Relaxed surfaces of Fe2Cu2Ga (R-3m)

Miller indices refer to the conventional cell with roughly a = 4.1 Å, c = 12.7 Å. A slab's termination, or an adsorbate's site, needn't be the most stable one. Unless it was free, the lattice is the bulk crystal's, which may come from another functional.

A (01-15) slab (10 Cu, 10 Fe and 5 Ga atoms, net moment 26.2 μB), relaxed in RPBE:
25
Lattice="4.1596 0 0 2.0798 7.3793 0 0 0 22.562" pbc="T T F"
Cu 2.064 2.944 7.002
Ga 4.143 4.415 7.022
Fe 2.065 0.021 7.148
Cu 2.063 5.948 7.103
Fe 4.145 1.474 7.174
Fe 4.156 5.89 9.141
Cu 4.156 0.002 9.183
Ga 2.075 1.551 9.183
Fe 2.077 4.479 9.185
Cu 4.156 3.042 9.254
Cu 2.08 0.056 11.268
Fe 4.16 1.541 11.304
Fe 2.08 3.012 11.258
Cu 4.159 4.498 11.294
Ga 2.08 5.966 11.281
Cu 2.083 1.511 13.308
Fe 4.163 0.074 13.377
Ga 4.164 3.002 13.379
Cu 2.083 4.551 13.379
Fe 4.163 6.043 13.421
Fe 2.095 3.079 15.388
Fe 4.175 4.532 15.414
Ga 2.097 0.138 15.54
Cu 2.097 5.984 15.459
Cu 4.176 1.609 15.56

A (01-15) slab with O added as an adsorbate (20 Cu, 20 Fe, 10 Ga and 1 O atoms, net moment 52.6 μB), relaxed in RPBE with the first 30 atoms held:
51
Lattice="2.0798 7.3793 0 -8.3192 0 0 0 0 22.562" pbc="T T F"
Cu -6.255 2.944 5.752
Cu -2.096 2.944 5.752
Ga -4.176 4.415 5.772
Ga -0.017 4.415 5.772
Fe -6.255 0.021 5.898
Fe -2.095 0.021 5.898
Fe -4.174 1.474 5.924
Fe -0.015 1.474 5.924
Cu -6.256 5.948 5.853
Cu -2.097 5.948 5.853
Cu -4.163 0.002 7.933
Cu -0.004 0.002 7.933
Ga -6.244 1.551 7.933
Ga -2.084 1.551 7.933
Fe -6.243 4.479 7.935
Fe -2.083 4.479 7.935
Fe -4.163 5.89 7.891
Fe -0.004 5.89 7.891
Cu -4.163 3.042 8.004
Cu -0.003 3.042 8.004
Cu -6.239 0.056 10.018
Cu -2.08 0.056 10.018
Fe -6.24 3.012 10.008
Fe -2.08 3.012 10.008
Cu -4.16 4.498 10.044
Cu 0 4.498 10.044
Ga -6.239 5.966 10.031
Ga -2.08 5.966 10.031
Fe -4.159 1.541 10.054
Fe 0 1.541 10.054
Cu -6.222 1.522 12.037
Fe -4.161 0.05 12.117
Fe 0.001 0.088 12.113
Cu -2.091 1.531 12.086
Ga -4.155 3.029 12.143
Ga -0.003 2.996 12.111
Cu -6.225 4.547 12.134
Cu -2.062 4.545 12.145
Fe -4.157 6.028 12.188
Fe 0.003 6.033 12.162
Fe -6.287 3.081 14.132
Fe -0.02 4.504 14.142
Cu -4.218 1.523 14.236
Fe -2.137 3.035 14.249
Cu -6.288 5.982 14.191
Ga -2.092 0.128 14.278
Ga -6.341 0.191 14.25
Cu -0.064 1.633 14.308
Fe -4.235 4.547 14.259
Cu -2.119 6.092 14.25
O -2.686 4.44 15.33

A (01-15) slab with O added as an adsorbate (20 Cu, 20 Fe, 10 Ga and 1 O atoms, net moment 52.6 μB), relaxed in RPBE with the first 30 atoms held:
51
Lattice="2.0798 7.3793 0 -8.3192 0 0 0 0 22.562" pbc="T T F"
Cu -6.255 2.944 5.752
Cu -2.096 2.944 5.752
Ga -4.176 4.415 5.772
Ga -0.017 4.415 5.772
Fe -6.255 0.021 5.898
Fe -2.095 0.021 5.898
Fe -4.174 1.474 5.924
Fe -0.015 1.474 5.924
Cu -6.256 5.948 5.853
Cu -2.097 5.948 5.853
Cu -4.163 0.002 7.933
Cu -0.004 0.002 7.933
Ga -6.244 1.551 7.933
Ga -2.084 1.551 7.933
Fe -6.243 4.479 7.935
Fe -2.083 4.479 7.935
Fe -4.163 5.89 7.891
Fe -0.004 5.89 7.891
Cu -4.163 3.042 8.004
Cu -0.003 3.042 8.004
Cu -6.239 0.056 10.018
Cu -2.08 0.056 10.018
Fe -6.24 3.012 10.008
Fe -2.08 3.012 10.008
Cu -4.16 4.498 10.044
Cu 0 4.498 10.044
Ga -6.239 5.966 10.031
Ga -2.08 5.966 10.031
Fe -4.159 1.541 10.054
Fe 0 1.541 10.054
Fe -8.289 0.061 12.132
Fe -4.147 0.075 12.1
Cu -6.214 1.549 12.055
Cu -2.068 1.505 12.065
Ga -4.131 3.032 12.132
Ga 0.014 2.992 12.12
Cu -6.238 4.535 12.14
Cu -2.064 4.557 12.139
Fe -4.146 6.022 12.192
Fe 0.028 6.037 12.16
Fe -1.981 3.088 14.135
Fe 0.05 4.518 14.14
Ga -6.137 0.203 14.231
Cu -4.029 1.561 14.232
Fe -6.165 3.03 14.244
Cu -2.004 6.001 14.198
Cu -6.152 6.071 14.249
Ga -1.995 0.114 14.292
Cu 0.07 1.591 14.305
Fe -4.04 4.526 14.261
O -5.593 4.426 15.328

A (01-15) slab (20 Cu, 20 Fe and 10 Ga atoms, net moment 52.2 μB), relaxed in RPBE with the first 30 atoms held:
50
Lattice="2.0798 7.3793 0 -8.3192 0 0 0 0 22.562" pbc="T T F"
Cu -6.255 2.944 5.752
Cu -2.096 2.944 5.752
Ga -4.176 4.415 5.772
Ga -0.017 4.415 5.772
Fe -6.255 0.021 5.898
Fe -2.095 0.021 5.898
Fe -4.174 1.474 5.924
Fe -0.015 1.474 5.924
Cu -6.256 5.948 5.853
Cu -2.097 5.948 5.853
Cu -4.163 0.002 7.933
Cu -0.004 0.002 7.933
Ga -6.244 1.551 7.933
Ga -2.084 1.551 7.933
Fe -6.243 4.479 7.935
Fe -2.083 4.479 7.935
Fe -4.163 5.89 7.891
Fe -0.004 5.89 7.891
Cu -4.163 3.042 8.004
Cu -0.003 3.042 8.004
Cu -6.239 0.056 10.018
Cu -2.08 0.056 10.018
Fe -6.24 3.012 10.008
Fe -2.08 3.012 10.008
Cu -4.16 4.498 10.044
Cu 0 4.498 10.044
Ga -6.239 5.966 10.031
Ga -2.08 5.966 10.031
Fe -4.159 1.541 10.054
Fe 0 1.541 10.054
Fe -4.159 0.07 12.124
Fe 0.001 0.073 12.125
Cu -6.234 1.51 12.059
Cu -2.08 1.511 12.062
Ga -4.157 3.006 12.127
Ga 0.002 3.001 12.126
Cu -6.238 4.553 12.128
Cu -2.076 4.553 12.132
Fe -4.16 6.04 12.171
Fe 0 6.041 12.167
Fe -6.248 3.079 14.134
Fe -2.087 3.077 14.14
Fe -4.166 4.531 14.166
Fe -0.007 4.53 14.161
Cu -6.247 5.984 14.209
Cu -2.087 5.988 14.212
Ga -6.247 0.138 14.285
Ga -2.085 0.132 14.285
Cu -4.167 1.603 14.297
Cu -0.007 1.604 14.302
